Relaxed structures from a DFT study of these cases:
- bis(ethylcyclopentadienyl)ruthenium adsorbed on a full inhibitor layer of trichloro(propyl)silane (bound by Si(nPr)Cl3 → SiC3H7Cl2* + Cl*; 2.0 per nm²) on bare Cu(111)
- the reaction Ru(EtCp)2 → C14H17Ru* + H* (by C-H scission; Ru(EtCp)2 = bis(ethylcyclopentadienyl)ruthenium) at a full inhibitor layer of trichloro(propyl)silane (bound by Si(nPr)Cl3 → SiC3H7Cl2* + Cl*; 2.0 per nm²) on bare Cu(111)
- the reaction Ru(EtCp)2 → Ru(EtCp)* + EtCp* (Ru(EtCp)2 = bis(ethylcyclopentadienyl)ruthenium) at a full inhibitor layer of trichloro(propyl)silane (bound by Si(nPr)Cl3 → SiC3H7Cl2* + Cl*; 2.0 per nm²) on bare Cu(111)
- the reaction [Cl]* + Ru(EtCp)2 → EtCp* + [Cl]Ru(EtCp) (Ru(EtCp)2 = bis(ethylcyclopentadienyl)ruthenium) at a full inhibitor layer of trichloro(propyl)silane (bound by Si(nPr)Cl3 → SiC3H7Cl2* + Cl*; 2.0 per nm²) on bare Cu(111)
- bis(ethylcyclopentadienyl)ruthenium adsorbed on a full inhibitor layer of trichloro(propyl)silane (bound by Si(nPr)Cl3 → SiC3H7Cl2* + Cl*; 2.0 per nm²), less one molecule per cell, on bare Cu(111)
- the reaction Ru(EtCp)2 → Ru(EtCp)* + EtCp* (Ru(EtCp)2 = bis(ethylcyclopentadienyl)ruthenium) at a full inhibitor layer of trichloro(propyl)silane (bound by Si(nPr)Cl3 → SiC3H7Cl2* + Cl*; 2.0 per nm²), less one molecule per cell, on bare Cu(111)
- the reaction Ru(EtCp)2 → C14H17Ru* + H* (by C-H scission; Ru(EtCp)2 = bis(ethylcyclopentadienyl)ruthenium) at a full inhibitor layer of trichloro(propyl)silane (bound by Si(nPr)Cl3 → SiC3H7Cl2* + Cl*; 2.0 per nm²), less one molecule per cell, on bare Cu(111)
- the reaction [Cl]* + Ru(EtCp)2 → EtCp* + [Cl]Ru(EtCp) (Ru(EtCp)2 = bis(ethylcyclopentadienyl)ruthenium) at a full inhibitor layer of trichloro(propyl)silane (bound by Si(nPr)Cl3 → SiC3H7Cl2* + Cl*; 2.0 per nm²), less one molecule per cell, on bare Cu(111)

They can include metastable forms and reference structures, such as a clean host or a free molecule. Learned potentials proposed many of the starting structures, and made any amorphous part.

A slab (C6Cl6Cu108H14Si2), relaxed in r2SCAN+rVV10 with the first 54 atoms held:
136
Lattice="13.0813 0 0 -6.5407 11.3288 0 0 0 25" pbc="T T F"
Cu 2.907 0 6
Cu 7.267 0 6
Cu 11.628 0 6
Cu 0.727 1.259 6
Cu 5.087 1.259 6
Cu 9.448 1.259 6
Cu -1.454 2.518 6
Cu 2.907 2.518 6
Cu 7.267 2.518 6
Cu 0.727 3.776 6
Cu 5.087 3.776 6
Cu 9.448 3.776 6
Cu -1.454 5.035 6
Cu 2.907 5.035 6
Cu 7.267 5.035 6
Cu -3.634 6.294 6
Cu 0.727 6.294 6
Cu 5.087 6.294 6
Cu -1.454 7.553 6
Cu 2.907 7.553 6
Cu 7.267 7.553 6
Cu -3.634 8.811 6
Cu 0.727 8.811 6
Cu 5.087 8.811 6
Cu -5.814 10.07 6
Cu -1.453 10.07 6
Cu 2.907 10.07 6
Cu 1.454 0 8.056
Cu 5.814 0 8.056
Cu 10.174 0 8.056
Cu -0.727 1.259 8.056
Cu 3.634 1.259 8.056
Cu 7.994 1.259 8.056
Cu 1.454 2.518 8.056
Cu 5.814 2.518 8.056
Cu 10.174 2.518 8.056
Cu -0.727 3.776 8.056
Cu 3.634 3.776 8.056
Cu 7.994 3.776 8.056
Cu -2.907 5.035 8.056
Cu 1.454 5.035 8.056
Cu 5.814 5.035 8.056
Cu -0.727 6.294 8.056
Cu 3.634 6.294 8.056
Cu 7.994 6.294 8.056
Cu -2.907 7.553 8.056
Cu 1.454 7.553 8.056
Cu 5.814 7.553 8.056
Cu -5.087 8.811 8.056
Cu -0.727 8.811 8.056
Cu 3.634 8.811 8.056
Cu -2.907 10.07 8.056
Cu 1.454 10.07 8.056
Cu 5.814 10.07 8.056
Cu 2.162 1.244 10.116
Cu 6.534 1.24 10.085
Cu 10.891 1.253 10.091
Cu 0 2.493 10.114
Cu 4.352 2.5 10.09
Cu 8.713 2.505 10.085
Cu -2.173 3.781 10.111
Cu 2.172 3.76 10.059
Cu 6.542 3.765 10.082
Cu -0.01 5.031 10.131
Cu 4.366 5.022 10.109
Cu 8.714 5.032 10.106
Cu -2.183 6.283 10.11
Cu 2.161 6.276 10.106
Cu 6.527 6.295 10.089
Cu -0.008 7.528 10.14
Cu 4.362 7.521 10.107
Cu 8.709 7.527 10.12
Cu -2.174 8.789 10.101
Cu 2.177 8.8 10.087
Cu 6.547 8.802 10.134
Cu -4.374 10.066 10.1
Cu -0.001 10.061 10.084
Cu 4.353 10.057 10.082
Cu -2.207 11.315 10.115
Cu 2.173 11.317 10.095
Cu 6.531 11.321 10.108
Cu 5.103 1.248 12.131
Cu 9.424 1.239 12.14
Cu 2.925 2.52 12.106
Cu 7.258 2.493 12.124
Cu 11.594 2.489 12.134
Cu 0.746 3.746 12.12
Cu 5.093 3.731 12.12
Cu 9.411 3.722 12.105
Cu 2.914 5.003 12.093
Cu 7.221 5.016 12.128
Cu 2.906 7.56 12.107
Cu -3.626 8.808 12.074
Cu 0.736 8.827 12.123
Cu 5.042 8.809 12.11
Cu -1.43 10.07 12.12
Cu 2.885 10.063 12.136
Cu 0.725 11.324 12.134
Cu 5.028 11.318 12.107
Cu 0.69 1.269 12.188
Cu -1.455 4.982 12.182
Cu 9.412 6.248 12.152
Cu 0.759 6.298 12.214
Cu 5.07 6.268 12.208
Cu 7.245 7.528 12.203
Cu -1.439 7.581 12.185
Cu 7.218 10.031 12.154
Cu -3.583 11.321 12.185
Cl -2.25 6.32 14
Cl -5.093 11.257 14.006
Si 6.745 5.915 14.213
Si 1.102 3.957 14.338
H 3.472 3.618 14.729
Cl 1.156 6.077 14.75
Cl 7.575 7.803 14.78
Cl 4.763 6.155 14.945
H 8.568 4.541 15.051
H 2.538 2.196 15.163
H 7.022 3.723 15.188
C 2.579 3.287 15.276
Cl -0.582 3.291 15.386
C 7.531 4.677 15.385
H 4.852 3.429 16.826
C 2.702 3.668 16.751
H 2.717 4.758 16.847
C 7.487 5.026 16.873
H 8.039 5.954 17.044
H 6.454 5.218 17.18
H 3.956 1.99 17.319
H 1.821 3.318 17.296
C 3.968 3.082 17.367
H 9.111 3.705 17.437
H 7.508 2.983 17.604
C 8.077 3.908 17.725
H 4.077 3.375 18.413
H 8.067 4.171 18.784

A slab (C6Cl6Cu108H14Si2), relaxed in r2SCAN+rVV10 with the first 54 atoms held:
136
Lattice="13.0813 0 0 -6.5407 11.3288 0 0 0 25" pbc="T T F"
Cu 2.907 0 6
Cu 7.267 0 6
Cu 11.628 0 6
Cu 0.727 1.259 6
Cu 5.087 1.259 6
Cu 9.448 1.259 6
Cu -1.454 2.518 6
Cu 2.907 2.518 6
Cu 7.267 2.518 6
Cu 0.727 3.776 6
Cu 5.087 3.776 6
Cu 9.448 3.776 6
Cu -1.454 5.035 6
Cu 2.907 5.035 6
Cu 7.267 5.035 6
Cu -3.634 6.294 6
Cu 0.727 6.294 6
Cu 5.087 6.294 6
Cu -1.454 7.553 6
Cu 2.907 7.553 6
Cu 7.267 7.553 6
Cu -3.634 8.811 6
Cu 0.727 8.811 6
Cu 5.087 8.811 6
Cu -5.814 10.07 6
Cu -1.453 10.07 6
Cu 2.907 10.07 6
Cu 1.454 0 8.056
Cu 5.814 0 8.056
Cu 10.174 0 8.056
Cu -0.727 1.259 8.056
Cu 3.634 1.259 8.056
Cu 7.994 1.259 8.056
Cu 1.454 2.518 8.056
Cu 5.814 2.518 8.056
Cu 10.174 2.518 8.056
Cu -0.727 3.776 8.056
Cu 3.634 3.776 8.056
Cu 7.994 3.776 8.056
Cu -2.907 5.035 8.056
Cu 1.454 5.035 8.056
Cu 5.814 5.035 8.056
Cu -0.727 6.294 8.056
Cu 3.634 6.294 8.056
Cu 7.994 6.294 8.056
Cu -2.907 7.553 8.056
Cu 1.454 7.553 8.056
Cu 5.814 7.553 8.056
Cu -5.087 8.811 8.056
Cu -0.727 8.811 8.056
Cu 3.634 8.811 8.056
Cu -2.907 10.07 8.056
Cu 1.454 10.07 8.056
Cu 5.814 10.07 8.056
Cu 2.16 1.235 10.136
Cu 6.537 1.242 10.088
Cu 10.898 1.248 10.106
Cu -0.014 2.506 10.109
Cu 4.352 2.502 10.079
Cu 8.716 2.504 10.087
Cu 2.169 3.771 10.08
Cu 6.536 3.764 10.093
Cu 10.9 3.753 10.113
Cu -0.01 5.023 10.068
Cu 4.361 5.031 10.11
Cu 8.715 5.031 10.079
Cu -2.18 6.297 10.104
Cu 2.173 6.285 10.086
Cu 6.529 6.268 10.07
Cu -0.014 7.537 10.11
Cu 4.361 7.538 10.14
Cu 8.715 7.558 10.119
Cu -2.18 8.797 10.14
Cu 2.175 8.79 10.093
Cu 6.525 8.794 10.088
Cu -4.355 10.059 10.101
Cu -0.022 10.057 10.121
Cu 4.372 10.057 10.141
Cu -2.187 11.311 10.101
Cu 2.18 11.309 10.082
Cu 6.528 11.327 10.105
Cu 9.398 1.246 12.108
Cu 5.108 1.279 12.106
Cu 2.919 2.536 12.109
Cu 7.265 2.502 12.133
Cu 5.091 3.746 12.119
Cu 0.738 3.788 12.103
Cu 9.423 3.762 12.124
Cu -1.467 5.011 12.112
Cu 2.913 5.019 12.116
Cu 7.277 4.994 12.116
Cu 0.732 6.244 12.109
Cu 9.436 6.254 12.115
Cu 7.24 7.494 12.112
Cu 0.73 8.799 12.125
Cu 7.25 10.037 12.064
Cu 2.879 10.055 12.121
Cu 0.73 11.322 12.128
Cu 2.889 0.046 12.157
Cu 0.745 1.266 12.171
Cu 11.585 2.548 12.18
Cu 5.091 6.259 12.19
Cu -1.452 7.512 12.206
Cu 2.886 7.537 12.152
Cu -3.672 8.759 12.179
Cu 5.069 8.789 12.223
Cu -1.417 10.072 12.184
Cu 5.043 11.292 12.168
Cl 12.333 1.244 14.012
Cl -2.985 10.161 14.005
Si 0.529 6.276 14.339
Si 6.502 7.24 14.252
H 1.804 3.462 14.431
Cl -1.313 7.266 14.815
Cl 5.225 5.649 14.877
Cl 5.418 8.951 14.901
H 8.523 6.215 15.084
Cl 1.991 7.573 15.127
H -4.456 7.962 15.152
H -0.404 4.235 15.284
C 1.734 3.906 15.438
C 7.976 7.114 15.401
C 0.506 4.809 15.503
H 2.642 4.504 15.563
H 0.805 2.174 16.348
H 2.571 2.131 16.37
C 1.701 2.785 16.47
H 0.388 5.224 16.512
C 7.692 7.075 16.902
H 7.06 6.214 17.134
H 7.126 7.965 17.191
H -3.521 6.112 17.444
H 1.696 3.193 17.483
H -3.464 7.872 17.509
C 8.986 7.003 17.707
H 8.782 6.97 18.779

A slab (C20Cl6Cu108H32RuSi2), relaxed in r2SCAN+rVV10 with the first 54 atoms held:
169
Lattice="13.0813 0 0 -6.5407 11.3288 0 0 0 27.5" pbc="T T F"
Cu 2.907 0 6
Cu 7.267 0 6
Cu 11.628 0 6
Cu 0.727 1.259 6
Cu 5.087 1.259 6
Cu 9.448 1.259 6
Cu -1.454 2.518 6
Cu 2.907 2.518 6
Cu 7.267 2.518 6
Cu 0.727 3.776 6
Cu 5.087 3.776 6
Cu 9.448 3.776 6
Cu -1.454 5.035 6
Cu 2.907 5.035 6
Cu 7.267 5.035 6
Cu -3.634 6.294 6
Cu 0.727 6.294 6
Cu 5.087 6.294 6
Cu -1.454 7.553 6
Cu 2.907 7.553 6
Cu 7.267 7.553 6
Cu -3.634 8.811 6
Cu 0.727 8.811 6
Cu 5.087 8.811 6
Cu -5.814 10.07 6
Cu -1.453 10.07 6
Cu 2.907 10.07 6
Cu 1.454 0 8.055
Cu 5.814 0 8.055
Cu 10.174 0 8.055
Cu -0.727 1.259 8.055
Cu 3.634 1.259 8.055
Cu 7.994 1.259 8.055
Cu 1.454 2.518 8.055
Cu 5.814 2.518 8.055
Cu 10.174 2.518 8.055
Cu -0.727 3.776 8.055
Cu 3.634 3.776 8.055
Cu 7.994 3.776 8.055
Cu -2.907 5.035 8.055
Cu 1.454 5.035 8.055
Cu 5.814 5.035 8.055
Cu -0.727 6.294 8.055
Cu 3.634 6.294 8.055
Cu 7.994 6.294 8.055
Cu -2.907 7.553 8.055
Cu 1.454 7.553 8.055
Cu 5.814 7.553 8.055
Cu -5.087 8.811 8.055
Cu -0.727 8.811 8.055
Cu 3.634 8.811 8.055
Cu -2.907 10.07 8.055
Cu 1.454 10.07 8.055
Cu 5.814 10.07 8.055
Cu 2.164 1.236 10.134
Cu 10.899 1.25 10.075
Cu 0.001 2.505 10.098
Cu 4.359 2.51 10.096
Cu 8.688 2.521 10.088
Cu 6.54 3.739 10.095
Cu -2.172 3.764 10.118
Cu 2.175 3.769 10.084
Cu -0.011 5.014 10.108
Cu 4.354 5.022 10.126
Cu 8.691 5.035 10.088
Cu -2.186 6.272 10.099
Cu 2.169 6.263 10.088
Cu 6.527 6.274 10.099
Cu -0.007 7.549 10.081
Cu 4.364 7.524 10.088
Cu -4.356 7.556 10.099
Cu -2.19 8.812 10.1
Cu 2.164 8.8 10.074
Cu 6.537 8.795 10.083
Cu -4.368 10.051 10.122
Cu 4.347 10.063 10.103
Cu -2.189 11.313 10.1
Cu 2.15 11.308 10.105
Cu 6.535 11.312 10.105
Cu 6.551 1.247 10.157
Cu -0.012 10.101 10.174
Cu 9.422 1.271 12.011
Cu 5.044 1.257 12.097
Cu 2.904 2.523 12.128
Cu 11.598 2.548 12.125
Cu 0.753 3.772 12.138
Cu 5.075 3.768 12.148
Cu 9.441 3.788 12.086
Cu 0.72 6.31 12.102
Cu 9.436 6.261 12.115
Cu -1.451 7.52 12.084
Cu 2.886 7.541 12.068
Cu 7.276 7.501 12.118
Cu 0.713 8.811 12.114
Cu 5.058 8.776 12.099
Cu 2.867 10.035 12.125
Cu 7.233 10.013 12.127
Cu 5.029 11.251 12.107
Cu 2.874 0.007 12.168
Cu 0.741 1.238 12.155
Cu -1.463 5.043 12.204
Cu 2.906 5.032 12.162
Cu 7.257 4.998 12.151
Cu 5.061 6.299 12.184
Cu -3.649 8.746 12.181
Cu -1.432 10.055 12.173
Cu 7.241 2.488 12.348
Cu 7.251 0.005 12.475
H 6.481 3.857 13.118
H 9.862 1.132 13.98
Cl 12.171 1.166 13.952
C 7.59 1.307 14.026
Cl -2.884 10.043 14.032
H 4.828 1.537 14.328
H 2.643 8.405 14.291
Si 0.796 4.073 14.375
Si 7.121 7.601 14.351
C 8.949 1.255 14.545
H -0.066 8.403 14.517
H 9.088 5.078 14.776
H 1.394 0.935 14.927
Cl -1.047 5.066 14.905
Cl 2.234 5.554 14.902
Cl 5.266 6.704 14.926
Cl 6.828 9.583 15.047
H 2.805 1.929 15.077
H 5.447 3.842 15.105
C 2.067 8.786 15.122
C 6.759 1.429 15.216
C 0.639 8.787 15.244
C 5.296 1.686 15.315
Ru 1.386 10.877 15.418
H 7.518 4.887 15.525
H -3.811 7.411 15.499
C 1.888 1.641 15.595
C 8.487 5.386 15.64
C 8.306 6.904 15.626
C 0.993 2.86 15.814
C 5.045 3.111 15.809
H 3.984 3.325 15.93
H 4.825 0.96 15.983
C 8.961 1.374 15.955
H -0.007 2.544 16.125
C 2.617 9.313 16.319
C 7.602 1.472 16.366
H -1.771 9.781 16.368
C 0.292 9.313 16.523
H 3.669 9.441 16.525
H 9.836 1.364 16.587
H 1.394 3.478 16.627
H 7.9 7.242 16.589
H 2.777 0.01 16.718
H 5.533 3.278 16.772
H -1.574 7.323 16.803
C 2.222 0.932 16.902
H 9.338 3.838 16.902
C 9.145 4.911 16.93
H -2.984 5.417 17.097
C -1.073 9.405 17.118
C 1.524 9.64 17.18
H 1.306 0.665 17.436
H 7.254 1.565 17.386
H 2.818 1.571 17.56
C -1.555 8.044 17.623
H 8.5 5.12 17.789
H -1.062 10.131 17.938
H -2.562 8.114 18.038
H 1.603 10.071 18.168
H -0.889 7.65 18.394

A slab (C20Cl6Cu108H32RuSi2), relaxed in r2SCAN+rVV10 with the first 54 atoms held:
169
Lattice="13.0813 0 0 -6.5407 11.3288 0 0 0 27.5" pbc="T T F"
Cu 2.907 0 6
Cu 7.267 0 6
Cu 11.628 0 6
Cu 0.727 1.259 6
Cu 5.087 1.259 6
Cu 9.448 1.259 6
Cu -1.454 2.518 6
Cu 2.907 2.518 6
Cu 7.267 2.518 6
Cu 0.727 3.776 6
Cu 5.087 3.776 6
Cu 9.448 3.776 6
Cu -1.454 5.035 6
Cu 2.907 5.035 6
Cu 7.267 5.035 6
Cu -3.634 6.294 6
Cu 0.727 6.294 6
Cu 5.087 6.294 6
Cu -1.454 7.553 6
Cu 2.907 7.553 6
Cu 7.267 7.553 6
Cu -3.634 8.811 6
Cu 0.727 8.811 6
Cu 5.087 8.811 6
Cu -5.814 10.07 6
Cu -1.453 10.07 6
Cu 2.907 10.07 6
Cu 1.454 0 8.055
Cu 5.814 0 8.055
Cu 10.174 0 8.055
Cu -0.727 1.259 8.055
Cu 3.634 1.259 8.055
Cu 7.994 1.259 8.055
Cu 1.454 2.518 8.055
Cu 5.814 2.518 8.055
Cu 10.174 2.518 8.055
Cu -0.727 3.776 8.055
Cu 3.634 3.776 8.055
Cu 7.994 3.776 8.055
Cu -2.907 5.035 8.055
Cu 1.454 5.035 8.055
Cu 5.814 5.035 8.055
Cu -0.727 6.294 8.055
Cu 3.634 6.294 8.055
Cu 7.994 6.294 8.055
Cu -2.907 7.553 8.055
Cu 1.454 7.553 8.055
Cu 5.814 7.553 8.055
Cu -5.087 8.811 8.055
Cu -0.727 8.811 8.055
Cu 3.634 8.811 8.055
Cu -2.907 10.07 8.055
Cu 1.454 10.07 8.055
Cu 5.814 10.07 8.055
Cu 2.183 1.236 10.083
Cu 6.538 1.248 10.088
Cu 10.896 1.256 10.093
Cu -0.019 2.509 10.104
Cu 4.349 2.511 10.092
Cu 8.716 2.507 10.11
Cu 2.177 3.767 10.074
Cu 6.53 3.768 10.055
Cu 10.889 3.764 10.102
Cu 0 5.032 10.089
Cu 4.36 5.016 10.141
Cu 8.711 5.012 10.126
Cu -2.184 6.291 10.083
Cu 2.171 6.271 10.095
Cu 6.536 6.268 10.098
Cu 4.371 7.534 10.097
Cu -4.363 7.557 10.103
Cu 0.018 7.574 10.141
Cu -2.191 8.803 10.108
Cu 2.154 8.806 10.113
Cu 6.54 8.792 10.083
Cu 4.325 10.049 10.121
Cu -4.365 10.053 10.11
Cu -2.191 11.309 10.101
Cu 2.189 11.321 10.119
Cu 6.538 11.316 10.088
Cu -0.013 10.033 10.155
Cu 2.858 0.034 12.138
Cu 7.236 0.018 12.102
Cu 5.069 1.246 12.094
Cu 9.436 1.219 12.14
Cu 0.706 1.252 12.106
Cu 2.884 2.508 12.115
Cu 7.235 2.518 12.116
Cu 0.714 3.778 12.106
Cu -1.438 5.054 12.099
Cu -3.619 6.276 12.121
Cu 0.722 6.283 12.136
Cu -1.433 7.532 12.115
Cu 2.915 7.502 12.053
Cu 7.273 7.504 12.126
Cu 5.093 8.79 12.115
Cu 7.227 10.058 12.11
Cu 5.08 11.294 12.091
Cu -1.415 2.512 12.163
Cu 5.088 3.744 12.17
Cu 9.459 3.792 12.173
Cu 2.895 5.011 12.16
Cu 7.262 4.997 12.16
Cu 5.079 6.279 12.185
Cu -3.659 8.757 12.173
Cu 2.876 10.028 12.227
Cu -1.442 10.053 12.173
Cu 0.732 8.801 12.478
H 6.565 3.721 13.105
Cl 10.223 2.449 14.039
C 1.996 9.352 13.978
Cl -3.112 10.152 14.013
H 7.815 0.776 14.068
H 3.176 7.405 14.15
Si 2.518 2.592 14.337
Si 7.01 7.427 14.355
H 9.64 5.583 14.604
H -1.945 8.052 14.649
C 2.773 8.296 14.622
H 6.379 0.025 14.743
H 0.207 1.922 14.715
H -0.483 5.801 14.758
Cl 2.264 4.651 14.877
Cl 5.406 6.114 14.902
C 7.436 0.228 14.955
H 1.329 0.632 15.114
Cl 6.346 9.306 15.097
C 1.668 10.281 15.062
H 8.167 4.81 15.15
C 1.141 1.706 15.254
Cl 4.266 2.098 15.405
C 8.925 5.547 15.441
C -0.506 6.576 15.511
C -1.29 7.775 15.459
C 8.298 6.927 15.621
H -4.008 7.697 15.641
Ru 0.842 8.316 15.598
H 7.074 2.112 15.941
C 2.965 8.591 15.994
C 7.559 1.158 16.153
H -1.648 10.544 16.248
C 2.285 9.813 16.26
H 8.608 1.356 16.385
H 10.158 4.124 16.526
H 7.774 6.986 16.584
C 0.966 2.025 16.739
C 9.639 5.069 16.701
C 0.202 6.57 16.744
H 3.52 7.99 16.699
C -1.071 8.529 16.656
H 11.986 1.361 16.834
H -3.787 9.453 16.836
H 0.744 3.09 16.856
H 7.081 0.73 17.037
H -2.708 5.804 17.037
H 0.888 5.809 17.08
C -1.659 9.838 17.082
H 2.223 10.298 17.223
H 0.076 0.127 17.297
H 1.907 1.843 17.267
C -0.152 1.194 17.361
C -0.142 7.768 17.442
H 8.92 4.917 17.511
C -3.086 9.731 17.623
H -1.009 10.258 17.856
H -3.408 10.694 18.026
H -0.3 1.449 18.412
H 0.243 8.072 18.405
H -3.155 8.986 18.419

A slab (C6Cl6Cu108H14Si2), relaxed in r2SCAN+rVV10 with the first 54 atoms held:
136
Lattice="13.0813 0 0 -6.5407 11.3288 0 0 0 25" pbc="T T F"
Cu 2.907 0 6
Cu 7.267 0 6
Cu 11.628 0 6
Cu 0.727 1.259 6
Cu 5.087 1.259 6
Cu 9.448 1.259 6
Cu -1.454 2.518 6
Cu 2.907 2.518 6
Cu 7.267 2.518 6
Cu 0.727 3.776 6
Cu 5.087 3.776 6
Cu 9.448 3.776 6
Cu -1.454 5.035 6
Cu 2.907 5.035 6
Cu 7.267 5.035 6
Cu -3.634 6.294 6
Cu 0.727 6.294 6
Cu 5.087 6.294 6
Cu -1.454 7.553 6
Cu 2.907 7.553 6
Cu 7.267 7.553 6
Cu -3.634 8.811 6
Cu 0.727 8.811 6
Cu 5.087 8.811 6
Cu -5.814 10.07 6
Cu -1.453 10.07 6
Cu 2.907 10.07 6
Cu 1.454 0 8.056
Cu 5.814 0 8.056
Cu 10.174 0 8.056
Cu -0.727 1.259 8.056
Cu 3.634 1.259 8.056
Cu 7.994 1.259 8.056
Cu 1.454 2.518 8.056
Cu 5.814 2.518 8.056
Cu 10.174 2.518 8.056
Cu -0.727 3.776 8.056
Cu 3.634 3.776 8.056
Cu 7.994 3.776 8.056
Cu -2.907 5.035 8.056
Cu 1.454 5.035 8.056
Cu 5.814 5.035 8.056
Cu -0.727 6.294 8.056
Cu 3.634 6.294 8.056
Cu 7.994 6.294 8.056
Cu -2.907 7.553 8.056
Cu 1.454 7.553 8.056
Cu 5.814 7.553 8.056
Cu -5.087 8.811 8.056
Cu -0.727 8.811 8.056
Cu 3.634 8.811 8.056
Cu -2.907 10.07 8.056
Cu 1.454 10.07 8.056
Cu 5.814 10.07 8.056
Cu 8.727 0.002 10.112
Cu 2.186 1.24 10.105
Cu 6.535 1.24 10.086
Cu 10.889 1.256 10.107
Cu -0.022 2.503 10.109
Cu 4.349 2.504 10.088
Cu 8.723 2.503 10.106
Cu 2.174 3.772 10.071
Cu 6.521 3.761 10.097
Cu 10.888 3.761 10.109
Cu -0.002 5.02 10.092
Cu 8.715 5.012 10.113
Cu -2.194 6.282 10.088
Cu 2.176 6.265 10.111
Cu 6.529 6.29 10.097
Cu -0.006 7.542 10.086
Cu 4.363 7.527 10.109
Cu -4.358 7.557 10.101
Cu -2.198 8.806 10.114
Cu 2.173 8.796 10.078
Cu 6.535 8.803 10.081
Cu -4.373 10.052 10.13
Cu -0.025 10.053 10.111
Cu 4.351 10.054 10.089
Cu -2.195 11.31 10.11
Cu 6.538 11.307 10.102
Cu 4.35 5.022 10.151
Cu 0.708 1.239 12.112
Cu 5.097 1.252 12.101
Cu 2.879 2.525 12.108
Cu 7.236 2.496 12.099
Cu 0.706 3.762 12.111
Cu -1.447 5.041 12.108
Cu 7.244 5.013 12.105
Cu 0.706 6.287 12.128
Cu 9.444 6.272 12.125
Cu -1.442 7.512 12.109
Cu 2.885 7.544 12.111
Cu 7.274 7.549 12.106
Cu 0.734 8.783 12.125
Cu 5.058 8.794 12.11
Cu 2.893 10.032 12.122
Cu 0.726 11.306 12.119
Cu 5.07 11.292 12.099
Cu 2.877 0.026 12.172
Cu 9.412 1.194 12.189
Cu -1.424 2.501 12.179
Cu 5.079 3.752 12.171
Cu 9.416 3.788 12.171
Cu 2.879 5.025 12.197
Cu 5.076 6.279 12.21
Cu -3.645 8.766 12.197
Cu -1.398 10.048 12.175
Cu 7.222 10.058 12.165
Cl 10.163 2.497 14.025
Cl -2.835 10.123 14.026
Si 2.845 3.057 14.299
H 9.387 5.947 14.283
Si 7.035 7.864 14.316
Cl 2.256 5.049 14.831
Cl 5.289 6.739 14.835
H 0.742 2.121 15.012
Cl 6.562 9.829 14.977
Cl 4.8 2.945 15.093
H 2.036 0.946 15.167
H 8.226 5.165 15.338
C 8.975 5.965 15.312
C 1.766 1.986 15.391
C 8.324 7.318 15.565
H -3.996 8.106 15.579
H -2.515 4.694 16.057
H -2.187 6.426 16.195
C -2.966 5.664 16.274
H 7.83 7.333 16.544
C 1.823 2.247 16.895
H 1.563 3.289 17.098
H -0.151 1.453 17.323
H 2.848 2.108 17.251
H 9.762 5.651 17.307
H 1.148 0.274 17.498
C 0.881 1.321 17.658
H 0.915 1.52 18.731
